Relaxed structures from a DFT study of an adatom of C on free-standing monolayer 1T-PtSe2

They can include metastable forms and reference structures, such as a clean host or a free molecule. Learned potentials proposed many of the starting structures, and made any amorphous part.

A slab (CPt25Se50, charge -1, net moment 1 μB), relaxed in r2SCAN+rVV10:
76
Lattice="18.4222 0 0 -9.2111 15.9541 0 0 0 19" pbc="T T F"
Se 12.814 1.105 7.817
Se 16.446 1.124 7.786
Se 14.602 4.369 7.828
Se 5.554 1.102 7.945
Se 9.192 1.1 7.88
Se 11.005 4.345 7.9
Se 1.828 13.802 7.911
Se 5.529 13.785 7.934
Se 3.67 4.244 8.042
Se 7.366 4.325 7.95
Se -1.807 7.395 8.017
Se 1.845 7.388 8.049
Se 5.513 7.454 8.035
Se 9.205 7.538 8.036
Se 12.884 7.511 8.006
Se -3.685 10.627 8.047
Se 0.005 10.588 7.99
Se 3.686 10.594 7.991
Se -1.855 13.797 7.975
Se 0.087 4.12 8.14
Se 7.392 10.663 8.069
Se -5.523 13.818 8.146
Se 1.857 1.011 8.185
Se 11.042 10.758 8.154
Se 9.269 13.903 8.2
Pt 11.031 0.01 9.194
Pt 14.643 0.015 9.159
Pt 9.209 3.22 9.233
Pt 12.853 3.223 9.175
Pt 16.511 3.164 9.196
Pt 7.397 0.005 9.255
Pt 18.224 0.104 9.323
Pt 5.564 3.203 9.307
Pt 7.373 6.415 9.334
Pt 11.045 6.421 9.309
Pt 14.729 6.368 9.292
Pt -1.825 9.533 9.334
Pt 1.843 9.539 9.331
Pt 0.01 12.743 9.278
Pt 3.668 12.754 9.262
Pt 0.014 6.308 9.372
Pt 3.685 6.355 9.377
Pt -5.52 9.595 9.393
Pt 5.523 9.581 9.355
Pt 9.212 9.629 9.426
Pt -3.642 12.744 9.385
Pt 7.35 12.802 9.372
Pt -5.418 15.937 9.436
Pt 1.913 3.099 9.53
Pt -7.333 12.831 9.567
Se 11.051 2.128 10.52
Se 14.666 2.127 10.473
Se 3.632 14.902 10.54
Se 7.42 2.123 10.583
Se -1.875 5.214 10.603
Se 9.221 5.316 10.614
Se 12.877 5.298 10.582
Se 1.844 11.698 10.61
Se 5.483 11.73 10.644
Se 0.026 14.891 10.567
Se 7.185 14.977 10.599
Se 3.855 2.115 10.736
Se 1.861 5.292 10.744
Se 5.562 5.309 10.663
Se -3.665 8.473 10.665
Se 0.005 8.472 10.661
Se 3.684 8.504 10.676
Se 7.36 8.526 10.7
Se 11.062 8.515 10.71
Se -1.782 11.666 10.655
Se -3.537 14.883 10.689
Se -5.449 11.687 10.782
Se 9.163 11.761 10.793
Se -6.896 14.812 11.107
C -8.444 15.825 11.069
Se 0.458 1.707 11.214

A slab (CPt25Se50, charge -1, net moment 1 μB), relaxed in r2SCAN+rVV10:
76
Lattice="18.4222 0 0 -9.2111 15.9541 0 0 0 19" pbc="T T F"
Se 16.376 1.072 7.5
Se 12.776 1.089 7.635
Se 9.158 1.088 7.741
Se 14.654 4.336 7.698
Se 5.511 13.75 7.736
Se 7.392 4.338 7.781
Se 11.022 4.341 7.755
Se 3.676 10.58 7.843
Se 1.8 13.785 7.759
Se 5.497 1.075 7.871
Se 3.663 4.251 7.938
Se -1.795 7.369 7.904
Se 1.845 7.384 7.927
Se 5.526 7.455 7.885
Se 9.233 7.538 7.896
Se 12.918 7.502 7.903
Se -3.689 10.625 7.935
Se -0.006 10.576 7.864
Se 7.405 10.666 7.912
Se -1.877 13.794 7.855
Se 1.863 1.123 8.045
Se 0.14 4.088 8.027
Se 11.067 10.747 8.021
Se -5.541 13.849 8.03
Se 9.285 13.903 8.028
Pt 5.4 15.943 8.937
Pt 16.573 3.027 8.99
Pt 12.872 3.197 9.015
Pt 1.797 15.952 9.036
Pt 7.376 0 9.138
Pt 18.14 0.256 9.061
Pt 9.214 3.217 9.082
Pt -0.006 12.734 9.146
Pt 3.657 12.744 9.098
Pt 5.581 3.21 9.165
Pt 14.76 6.323 9.179
Pt 3.706 6.374 9.248
Pt 7.391 6.418 9.183
Pt 11.066 6.409 9.176
Pt -1.829 9.518 9.213
Pt 1.84 9.534 9.2
Pt 5.532 9.588 9.199
Pt 7.355 12.826 9.192
Pt 0.025 6.283 9.252
Pt -5.513 9.584 9.283
Pt 9.22 9.63 9.281
Pt -3.663 12.749 9.267
Pt 3.751 0.008 9.352
Pt -7.359 12.839 9.416
Pt 1.965 3.156 9.468
Se 14.69 2.071 10.273
Se 7.43 2.133 10.445
Se 11.057 2.116 10.36
Se -1.841 5.1 10.447
Se 12.894 5.257 10.442
Se 0.016 14.885 10.431
Se 3.625 14.897 10.361
Se 7.179 15.025 10.378
Se 5.591 5.317 10.516
Se 9.232 5.309 10.463
Se 0.004 8.458 10.536
Se 3.7 8.521 10.537
Se 7.366 8.53 10.546
Se -1.799 11.66 10.528
Se 1.841 11.699 10.469
Se 5.492 11.748 10.472
Se -3.657 8.448 10.553
Se 11.06 8.505 10.581
Se 9.143 11.77 10.631
Se -3.57 14.885 10.58
C 0.81 0.157 10.695
Se 3.894 2.141 10.66
Se 1.891 5.345 10.654
Se -5.474 11.697 10.663
Se -7.039 14.822 10.953
Se 0.966 1.806 11.5

A slab (CPt25Se50, charge -1, net moment 3 μB), relaxed in r2SCAN+rVV10:
76
Lattice="18.4222 0 0 -9.2111 15.9541 0 0 0 19" pbc="T T F"
Se 16.41 1.14 7.605
Se 12.799 1.099 7.696
Se 14.616 4.361 7.724
Se 9.172 1.088 7.779
Se 7.368 4.316 7.824
Se 11.009 4.332 7.788
Se 1.816 13.799 7.799
Se 5.527 13.778 7.784
Se 5.506 1.066 7.894
Se -1.801 7.392 7.927
Se 5.51 7.444 7.914
Se 9.213 7.523 7.909
Se 12.9 7.498 7.905
Se 0.002 10.589 7.893
Se 3.682 10.59 7.875
Se 7.392 10.648 7.928
Se -1.862 13.797 7.885
Se 1.889 1.081 8.042
Se 3.642 4.238 7.966
Se 1.843 7.393 7.956
Se -3.684 10.627 7.955
Se 11.056 10.738 8.024
Se -5.523 13.828 8.046
Se 9.299 13.774 7.986
Se 0.099 4.131 8.051
Pt 14.642 0.013 9.006
Pt 11.023 0.005 9.083
Pt 18.204 0.169 9.074
Pt 16.539 3.142 9.093
Pt 9.207 3.214 9.121
Pt 12.859 3.214 9.06
Pt 3.672 12.755 9.134
Pt 7.387 -0.001 9.17
Pt 5.564 3.199 9.2
Pt 7.376 6.408 9.21
Pt 11.051 6.41 9.194
Pt 14.739 6.356 9.197
Pt -1.825 9.533 9.24
Pt 1.845 9.544 9.23
Pt 5.525 9.578 9.229
Pt 0.008 12.742 9.18
Pt 7.363 12.802 9.212
Pt 0.017 6.313 9.285
Pt 3.691 6.364 9.276
Pt -5.517 9.584 9.29
Pt 9.214 9.616 9.289
Pt -3.649 12.745 9.292
Pt -7.338 12.801 9.428
Pt -5.442 15.943 9.365
Pt 1.925 3.132 9.453
Se 14.678 2.108 10.345
Se 11.053 2.125 10.406
Se 3.644 14.904 10.406
Se 7.216 14.99 10.405
Se 7.419 2.129 10.482
Se -1.866 5.191 10.508
Se 5.574 5.309 10.548
Se 9.222 5.313 10.494
Se 12.88 5.285 10.474
Se 1.855 11.706 10.502
Se 5.498 11.741 10.506
Se 0.027 14.89 10.469
Se -3.657 8.46 10.575
Se 0.008 8.481 10.571
Se 3.689 8.511 10.572
Se 7.363 8.52 10.567
Se 11.058 8.506 10.59
Se -1.786 11.666 10.56
Se 9.156 11.746 10.644
Se -3.554 14.876 10.611
C 0.837 0.061 10.706
Se 3.858 2.131 10.655
Se 1.867 5.32 10.668
Se -5.456 11.684 10.686
Se -6.993 14.782 10.984
Se 0.748 1.777 11.395

A slab (CPt25Se50, charge -1, net moment 1 μB), relaxed in HSE06:
76
Lattice="18.4601 0 0 -9.23 15.9869 0 0 0 19" pbc="T T F"
Se 16.436 1.109 7.539
Se 12.814 1.098 7.636
Se 9.181 1.092 7.728
Se 11.028 4.348 7.738
Se 14.652 4.364 7.677
Se 1.813 13.82 7.749
Se 5.532 13.794 7.739
Se 7.392 4.34 7.776
Se 3.685 10.607 7.838
Se -1.875 13.824 7.838
Se 5.508 1.075 7.856
Se 3.653 4.256 7.935
Se -1.803 7.399 7.891
Se 1.846 7.404 7.925
Se 5.522 7.466 7.883
Se 9.231 7.546 7.875
Se 12.926 7.519 7.871
Se -3.696 10.647 7.914
Se -0.003 10.604 7.852
Se 7.406 10.677 7.901
Se 1.875 1.106 8.043
Se 0.123 4.122 8.031
Se 11.081 10.758 7.994
Se -5.545 13.865 8.011
Se 9.307 13.856 7.982
Pt 14.659 0.006 8.925
Pt 11.037 0.003 9.005
Pt 18.217 0.204 9.048
Pt 16.569 3.111 8.988
Pt 9.225 3.223 9.05
Pt 12.879 3.216 8.982
Pt 7.395 0 9.1
Pt 5.579 3.211 9.136
Pt 11.072 6.424 9.132
Pt 14.768 6.361 9.134
Pt 0 12.766 9.11
Pt 3.671 12.778 9.07
Pt 0.017 6.315 9.231
Pt 3.7 6.383 9.226
Pt 7.393 6.425 9.152
Pt -1.833 9.548 9.178
Pt -5.529 9.603 9.236
Pt 1.844 9.561 9.172
Pt 5.536 9.604 9.174
Pt 9.231 9.64 9.238
Pt -3.664 12.772 9.227
Pt 7.37 12.838 9.161
Pt -5.46 15.981 9.315
Pt 1.951 3.148 9.442
Pt -7.362 12.837 9.374
Se 14.702 2.102 10.234
Se 11.071 2.124 10.309
Se 3.639 14.935 10.311
Se 7.211 15.04 10.328
Se 7.437 2.134 10.389
Se -1.874 5.173 10.409
Se 9.242 5.32 10.407
Se 12.904 5.285 10.382
Se 1.848 11.731 10.416
Se 5.5 11.77 10.427
Se 0.019 14.92 10.374
Se 5.591 5.322 10.469
Se -3.671 8.478 10.491
Se 0.002 8.494 10.489
Se 3.698 8.538 10.492
Se 7.376 8.542 10.493
Se 11.079 8.521 10.514
Se -1.797 11.69 10.471
Se -3.567 14.908 10.521
Se 3.888 2.135 10.596
Se 1.879 5.35 10.607
Se -5.474 11.709 10.601
Se 9.169 11.776 10.569
C 0.852 0.09 10.665
Se -7.013 14.813 10.902
Se 0.961 1.74 11.461

A slab (CPt25Se50, charge -1, net moment 3 μB), relaxed in HSE06:
76
Lattice="18.4601 0 0 -9.23 15.9869 0 0 0 19" pbc="T T F"
Se 16.447 1.146 7.613
Se 12.824 1.102 7.691
Se 14.631 4.377 7.713
Se 9.188 1.09 7.773
Se 7.378 4.325 7.824
Se 11.022 4.343 7.781
Se 1.82 13.826 7.793
Se 5.539 13.805 7.784
Se 5.515 1.069 7.891
Se -1.807 7.408 7.927
Se 5.516 7.458 7.92
Se 9.223 7.536 7.908
Se 12.917 7.517 7.9
Se 0.001 10.609 7.89
Se 3.688 10.609 7.875
Se 7.401 10.662 7.931
Se -1.867 13.823 7.878
Se 3.645 4.245 7.972
Se 1.845 7.406 7.96
Se -3.694 10.647 7.951
Se 11.078 10.752 8.025
Se 9.317 13.784 7.98
Se -5.536 13.851 8.042
Se 1.893 1.083 8.054
Se 0.102 4.14 8.063
Pt 14.673 0.016 8.981
Pt 12.874 3.222 9.03
Pt 11.044 0.004 9.053
Pt 18.248 0.161 9.066
Pt 9.222 3.219 9.095
Pt 16.558 3.161 9.068
Pt 3.678 12.781 9.11
Pt -1.829 15.984 9.142
Pt 5.572 3.204 9.179
Pt 7.386 6.418 9.19
Pt 11.066 6.423 9.168
Pt 14.759 6.375 9.169
Pt -1.831 9.553 9.217
Pt 1.846 9.564 9.209
Pt 5.533 9.597 9.211
Pt 0.007 12.768 9.152
Pt 7.374 12.822 9.19
Pt 0.013 6.327 9.269
Pt 3.694 6.375 9.261
Pt -5.53 9.601 9.267
Pt 9.228 9.631 9.268
Pt -3.657 12.768 9.266
Pt -5.451 15.97 9.342
Pt 1.933 3.134 9.448
Pt -7.352 12.818 9.405
Se 14.696 2.117 10.294
Se 7.433 2.13 10.434
Se 11.07 2.127 10.357
Se 9.238 5.32 10.449
Se 12.899 5.296 10.423
Se 0.024 14.919 10.418
Se 3.649 14.935 10.357
Se 7.232 15.018 10.357
Se -1.884 5.216 10.462
Se 5.582 5.317 10.509
Se -3.67 8.483 10.528
Se 0.005 8.503 10.529
Se 3.694 8.53 10.531
Se 7.375 8.536 10.527
Se 11.078 8.52 10.546
Se -1.79 11.691 10.513
Se 1.855 11.732 10.455
Se 5.503 11.763 10.465
Se 3.868 2.128 10.614
Se 1.868 5.334 10.633
Se -5.464 11.702 10.641
Se 9.174 11.764 10.598
Se -3.561 14.903 10.561
C 0.857 0.043 10.685
Se -6.994 14.802 10.94
Se 0.796 1.748 11.387

A slab (CPt25Se50, charge -2), relaxed in r2SCAN+rVV10:
76
Lattice="18.4222 0 0 -9.2111 15.9541 0 0 0 19" pbc="T T F"
Se 12.853 1.093 7.822
Se 14.692 4.277 7.822
Se 5.587 1.142 7.867
Se 9.199 1.091 7.851
Se 16.51 1.105 7.86
Se 0.016 4.23 7.948
Se 7.339 4.268 7.913
Se 11.011 4.28 7.852
Se -1.837 7.431 7.866
Se 1.852 7.431 7.9
Se 5.526 7.446 7.934
Se 12.867 7.443 7.85
Se 9.185 7.466 7.912
Se 11.016 10.544 7.864
Se -3.685 10.633 7.882
Se 0.014 10.629 7.867
Se 3.702 10.636 7.9
Se -1.839 13.83 7.883
Se 1.858 13.831 7.867
Se 5.557 13.827 7.948
Se 3.657 4.216 7.978
Se 7.389 10.681 7.978
Se -5.522 13.826 8.026
Se 1.783 0.965 8.189
Se 9.268 13.93 8.188
Pt 7.377 0.006 9.202
Pt 11.047 0.01 9.177
Pt 14.675 0.021 9.208
Pt 9.196 3.201 9.202
Pt 12.863 3.21 9.16
Pt 16.531 3.235 9.209
Pt -0.001 6.381 9.224
Pt 11.037 6.391 9.201
Pt 14.727 6.383 9.176
Pt -1.833 9.563 9.19
Pt 1.848 9.57 9.211
Pt 12.896 9.564 9.201
Pt -3.642 12.74 9.248
Pt 0.014 12.761 9.191
Pt 3.686 12.766 9.224
Pt 1.823 3.175 9.348
Pt 5.521 3.195 9.277
Pt 3.677 6.377 9.254
Pt 7.356 6.39 9.257
Pt 5.528 9.583 9.254
Pt 9.206 9.577 9.276
Pt 7.374 12.789 9.348
Pt -7.297 12.742 9.368
Pt -5.472 15.904 9.369
Pt 18.278 0.084 9.495
Se 7.384 2.116 10.548
Se 11.045 2.131 10.5
Se 14.681 2.161 10.497
Se 9.209 5.32 10.546
Se 12.889 5.325 10.499
Se -1.865 5.355 10.541
Se -3.673 8.503 10.516
Se 0 8.515 10.529
Se 11.071 8.502 10.546
Se -1.788 11.669 10.536
Se 1.838 11.698 10.529
Se 0.012 14.885 10.516
Se 3.642 14.893 10.541
Se 3.709 2.111 10.642
Se 5.507 5.323 10.604
Se 1.828 5.354 10.592
Se 3.675 8.515 10.557
Se 7.356 8.525 10.604
Se -5.442 11.62 10.585
Se 5.49 11.695 10.592
Se 9.239 11.688 10.641
Se -3.573 14.858 10.586
Se -0.109 2.264 10.675
Se 7.197 14.918 10.674
Se -6.927 14.639 11.102
C -8.447 15.51 11.178

A slab (CPt25Se50, charge -2, net moment 2 μB), relaxed in r2SCAN+rVV10:
76
Lattice="18.4222 0 0 -9.2111 15.9541 0 0 0 19" pbc="T T F"
Se 12.851 1.103 7.833
Se 5.533 1.109 7.932
Se 9.197 1.085 7.866
Se 16.523 1.1 7.895
Se 11.015 4.288 7.889
Se 14.713 4.269 7.866
Se -1.832 7.436 7.896
Se 1.846 7.432 7.927
Se 12.877 7.452 7.883
Se 0.005 10.632 7.902
Se 3.697 10.637 7.916
Se -3.665 10.65 7.909
Se -1.843 13.811 7.905
Se 1.851 13.827 7.88
Se 0.025 4.224 7.982
Se 3.655 4.218 8.022
Se 7.332 4.276 7.952
Se 5.521 7.453 7.981
Se 9.186 7.477 7.958
Se 11.02 10.645 7.968
Se 7.391 10.683 8.022
Se 5.562 13.82 7.962
Se -5.52 13.825 8.065
Se 1.791 0.96 8.239
Se 9.269 13.911 8.219
Pt 7.388 0.008 9.229
Pt 11.042 0.016 9.19
Pt 14.671 0.021 9.216
Pt 9.198 3.197 9.228
Pt 12.866 3.212 9.188
Pt 16.54 3.223 9.247
Pt 11.048 6.399 9.24
Pt 14.723 6.386 9.208
Pt -5.518 9.559 9.242
Pt -1.837 9.56 9.225
Pt 1.863 9.562 9.241
Pt 0.016 12.768 9.217
Pt 3.687 12.763 9.24
Pt 5.523 3.191 9.313
Pt 0.005 6.377 9.256
Pt 3.674 6.381 9.298
Pt 7.36 6.394 9.292
Pt 5.52 9.586 9.295
Pt 9.214 9.59 9.323
Pt -3.638 12.74 9.291
Pt 1.824 3.177 9.39
Pt -7.294 12.734 9.434
Pt 7.365 12.79 9.384
Pt -5.451 15.919 9.413
Pt 18.285 0.064 9.538
Se 11.051 2.133 10.528
Se 14.679 2.15 10.524
Se 12.891 5.316 10.544
Se -3.673 8.493 10.55
Se 1.845 11.699 10.544
Se 0.022 14.895 10.538
Se 3.638 14.902 10.544
Se 7.394 2.133 10.586
Se 5.541 5.316 10.641
Se 9.212 5.321 10.581
Se -1.87 5.35 10.566
Se 1.824 5.35 10.634
Se 0.005 8.511 10.553
Se 3.682 8.511 10.608
Se 7.38 8.508 10.639
Se 11.059 8.492 10.603
Se -5.425 11.608 10.643
Se -1.784 11.671 10.564
Se 5.484 11.704 10.625
Se -3.551 14.858 10.634
Se 3.718 2.126 10.695
Se -0.112 2.261 10.713
Se 9.223 11.693 10.706
Se 7.172 14.929 10.695
Se -6.831 14.646 11.089
C -8.508 15.279 11.167

A slab (CPt25Se50, charge -2), relaxed in r2SCAN+rVV10:
76
Lattice="18.4222 0 0 -9.2111 15.9541 0 0 0 19" pbc="T T F"
Se 16.387 1.071 7.542
Se 12.776 1.095 7.643
Se 9.173 1.095 7.743
Se 14.578 4.384 7.658
Se 5.552 1.105 7.823
Se 7.403 4.354 7.799
Se 11.015 4.352 7.764
Se 5.519 13.747 7.775
Se 1.81 13.781 7.769
Se 3.707 4.266 7.91
Se -1.797 7.363 7.912
Se 1.846 7.371 7.941
Se 5.531 7.46 7.911
Se 9.227 7.545 7.924
Se 12.908 7.51 7.916
Se -3.692 10.617 7.946
Se -0.004 10.567 7.869
Se 3.682 10.574 7.864
Se -1.874 13.787 7.854
Se 7.408 10.671 7.954
Se -5.543 13.835 8.045
Se 1.85 1.089 8.078
Se 0.138 4.065 8.056
Se 11.058 10.75 8.054
Se 9.277 13.935 8.102
Pt 16.573 3.022 9.024
Pt 12.864 3.202 9.021
Pt 5.395 15.944 8.965
Pt 1.804 15.952 9.044
Pt 18.138 0.216 9.112
Pt 9.215 3.217 9.093
Pt -0.003 12.73 9.148
Pt 3.657 12.739 9.121
Pt -1.828 15.952 9.132
Pt 5.586 3.205 9.173
Pt 14.751 6.329 9.184
Pt 7.391 6.422 9.21
Pt 11.062 6.413 9.194
Pt -1.827 9.513 9.221
Pt 1.839 9.524 9.212
Pt 5.531 9.587 9.232
Pt 7.352 12.825 9.244
Pt 3.772 0.002 9.337
Pt 0.023 6.269 9.264
Pt 3.703 6.361 9.262
Pt -5.515 9.589 9.306
Pt 9.219 9.635 9.322
Pt -3.658 12.744 9.272
Pt 1.966 3.127 9.479
Pt -7.355 12.848 9.456
Se 14.677 2.081 10.283
Se 7.431 2.117 10.45
Se 11.059 2.11 10.373
Se -1.858 5.099 10.446
Se 12.891 5.258 10.449
Se 0.019 14.879 10.434
Se 3.616 14.888 10.389
Se 7.165 15.025 10.433
Se 5.585 5.307 10.532
Se 9.232 5.304 10.482
Se 0.004 8.452 10.546
Se -1.792 11.658 10.532
Se 1.836 11.692 10.48
Se 5.48 11.747 10.512
Se 3.902 2.127 10.646
Se -3.653 8.45 10.568
Se 3.692 8.512 10.558
Se 7.361 8.531 10.585
Se 11.064 8.506 10.608
Se -3.558 14.884 10.572
Se 1.892 5.319 10.654
Se -5.462 11.707 10.685
Se 9.147 11.779 10.684
C 0.731 0.051 10.819
Se -7.018 14.849 10.958
Se 0.844 1.769 11.458

A slab (CPt25Se50, charge -2), relaxed in r2SCAN+rVV10:
76
Lattice="18.4222 0 0 -9.2111 15.9541 0 0 0 19" pbc="T T F"
Se 14.378 4.512 7.744
Se 12.827 1.102 7.895
Se 16.48 1.129 7.893
Se 9.198 1.1 7.976
Se 10.988 4.344 7.978
Se 1.841 13.797 7.996
Se 5.543 13.777 8.026
Se 5.568 1.1 8.052
Se 7.364 4.318 8.057
Se -1.802 7.389 8.096
Se 1.859 7.383 8.142
Se 5.516 7.447 8.14
Se 9.198 7.534 8.129
Se 12.877 7.506 8.076
Se -3.686 10.622 8.142
Se 0.017 10.583 8.074
Se 3.696 10.588 8.086
Se -1.845 13.792 8.065
Se 0.098 4.103 8.245
Se 3.685 4.235 8.151
Se 7.394 10.653 8.168
Se 11.044 10.746 8.246
Se 1.876 0.991 8.288
Se -5.514 13.808 8.25
Se 9.282 13.871 8.286
Pt 14.661 0.023 9.241
Pt 12.846 3.231 9.231
Pt 11.045 0.008 9.276
Pt 9.208 3.214 9.334
Pt 16.557 3.154 9.319
Pt 18.254 0.076 9.423
Pt 5.576 3.194 9.422
Pt 7.376 6.409 9.437
Pt 11.047 6.417 9.387
Pt 14.721 6.375 9.354
Pt -1.818 9.526 9.416
Pt 1.85 9.534 9.422
Pt 0.021 12.738 9.365
Pt 3.679 12.752 9.353
Pt -1.801 15.952 9.354
Pt 0.015 6.3 9.455
Pt 3.689 6.347 9.482
Pt -5.519 9.596 9.488
Pt 5.527 9.575 9.456
Pt 9.216 9.622 9.522
Pt -3.631 12.735 9.481
Pt 7.357 12.794 9.469
Pt -5.402 15.924 9.542
Pt 1.926 3.088 9.626
Pt -7.32 12.814 9.665
Se 14.677 2.16 10.513
Se 11.067 2.119 10.611
Se 12.883 5.294 10.639
Se 3.645 14.904 10.623
Se 7.421 2.099 10.705
Se -1.893 5.204 10.65
Se 9.23 5.31 10.706
Se 0.007 8.468 10.747
Se -1.768 11.658 10.742
Se 1.852 11.696 10.7
Se 5.486 11.728 10.743
Se 0.043 14.884 10.656
Se 7.196 14.976 10.683
Se 3.862 2.098 10.849
Se 1.857 5.284 10.835
Se 5.567 5.302 10.774
Se -3.652 8.468 10.756
Se 3.684 8.499 10.776
Se 7.365 8.521 10.802
Se 11.073 8.508 10.795
Se -3.52 14.869 10.793
Se -5.431 11.705 10.901
Se 9.171 11.752 10.89
Se -6.885 14.809 11.218
C -8.422 15.83 11.181
Se 0.427 1.718 11.256

A slab (CPt25Se50), relaxed in r2SCAN+rVV10:
76
Lattice="18.4222 0 0 -9.2111 15.9541 0 0 0 19" pbc="T T F"
Se 17.14 0.741 7.617
Se 1.943 1.055 8.467
Se 3.676 4.245 8.522
Se 1.833 7.423 8.502
Se 5.523 7.448 8.531
Se 0.001 10.636 8.525
Se 7.373 10.649 8.521
Se 3.7 10.656 8.502
Se 9.27 13.745 8.467
Se 5.544 1.049 8.563
Se 9.219 1.07 8.589
Se 12.89 1.118 8.638
Se -0.101 4.168 8.553
Se 14.689 4.233 8.639
Se 7.368 4.254 8.556
Se 11.041 4.262 8.604
Se -1.866 7.42 8.552
Se 9.211 7.447 8.556
Se 12.894 7.436 8.59
Se -3.679 10.627 8.564
Se 11.076 10.629 8.563
Se -5.493 13.808 8.56
Se -1.831 13.828 8.564
Se 1.853 13.861 8.552
Se 5.552 13.959 8.552
C 16.202 1.283 9.066
Pt -9.143 15.916 9.708
Pt 1.825 3.164 9.824
Pt -0.011 6.347 9.838
Pt 3.674 6.374 9.843
Pt 1.852 9.568 9.825
Pt 5.529 9.586 9.842
Pt 3.709 12.791 9.837
Pt 7.384 12.793 9.823
Pt 11.061 0.009 9.92
Pt 5.518 3.19 9.865
Pt 9.192 3.197 9.912
Pt 7.357 6.389 9.87
Pt 11.039 6.396 9.912
Pt 14.735 6.371 9.92
Pt -5.518 9.569 9.899
Pt -1.829 9.558 9.866
Pt 9.208 9.581 9.865
Pt -7.346 12.747 9.877
Pt -3.661 12.751 9.892
Pt 0.019 12.76 9.866
Pt -5.5 15.943 9.877
Pt -1.834 15.949 9.899
Pt 14.772 0.128 9.958
Pt 16.487 3.098 9.959
Pt 12.846 3.22 9.981
Se 0.009 2.038 11.134
Se 1.827 5.285 11.15
Se 5.548 11.73 11.149
Se -7.415 14.918 11.136
Se 7.451 14.929 11.134
Se 3.67 2.132 11.175
Se 7.345 2.129 11.218
Se -1.814 5.337 11.234
Se 5.509 5.321 11.182
Se 9.184 5.334 11.224
Se -3.665 8.513 11.217
Se 0.026 8.483 11.156
Se 3.684 8.51 11.153
Se 7.358 8.523 11.182
Se 11.04 8.53 11.218
Se -5.502 11.696 11.229
Se -1.81 11.682 11.198
Se 1.878 11.691 11.156
Se 9.2 11.711 11.175
Se -3.668 14.872 11.229
Se 0.007 14.873 11.217
Se 3.683 14.857 11.233
Se 11.004 2.127 11.274
Se 12.872 5.362 11.274
Se 14.645 2.181 11.383

A slab (CPt25Se50), relaxed in HSE06:
76
Lattice="18.4601 0 0 -9.23 15.9869 0 0 0 19" pbc="T T F"
Se 17.173 0.745 7.634
Se 1.938 1.058 8.498
Se 1.835 7.441 8.534
Se 3.704 10.679 8.534
Se 9.284 13.781 8.498
Se 5.551 1.053 8.594
Se 9.234 1.076 8.621
Se -0.101 4.18 8.583
Se 3.681 4.255 8.553
Se 7.381 4.265 8.59
Se 11.061 4.272 8.639
Se -1.874 7.436 8.584
Se 5.531 7.465 8.563
Se 9.227 7.463 8.59
Se 12.916 7.453 8.621
Se -3.69 10.65 8.595
Se -0.003 10.66 8.557
Se 7.386 10.672 8.553
Se 11.094 10.654 8.594
Se -5.508 13.839 8.588
Se -1.838 13.859 8.595
Se 1.853 13.893 8.584
Se 5.56 13.986 8.583
Se 12.915 1.123 8.67
Se 14.716 4.242 8.67
C 16.242 1.282 9.084
Pt -9.169 15.952 9.714
Pt 1.826 3.172 9.833
Pt -0.015 6.362 9.847
Pt 1.852 9.589 9.834
Pt 3.714 12.82 9.847
Pt 7.397 12.821 9.833
Pt 11.08 0.011 9.929
Pt 5.527 3.198 9.875
Pt 9.209 3.205 9.924
Pt 3.679 6.389 9.852
Pt 7.37 6.404 9.882
Pt 11.059 6.41 9.924
Pt 14.761 6.386 9.93
Pt -5.532 9.59 9.908
Pt -1.837 9.58 9.875
Pt 5.537 9.608 9.852
Pt 9.224 9.603 9.875
Pt -7.365 12.777 9.883
Pt -3.673 12.779 9.9
Pt 0.016 12.789 9.875
Pt -5.517 15.978 9.884
Pt -1.841 15.984 9.908
Pt 14.8 0.126 9.967
Pt 16.522 3.108 9.967
Pt 12.872 3.227 9.992
Se 0.004 2.043 11.12
Se 1.828 5.297 11.137
Se 0.022 8.502 11.143
Se 3.689 8.529 11.141
Se 1.879 11.718 11.143
Se 5.557 11.756 11.136
Se -7.434 14.951 11.123
Se 7.463 14.963 11.12
Se 3.674 2.136 11.162
Se 7.356 2.135 11.206
Se -1.823 5.347 11.218
Se 5.517 5.333 11.17
Se 9.2 5.347 11.214
Se -3.677 8.532 11.204
Se 7.371 8.543 11.17
Se 11.06 8.55 11.206
Se -5.519 11.723 11.214
Se -1.818 11.708 11.184
Se 9.218 11.738 11.162
Se -3.681 14.906 11.214
Se 0.003 14.906 11.204
Se 3.689 14.894 11.218
Se 11.025 2.132 11.263
Se 12.896 5.374 11.263
Se 14.679 2.184 11.366
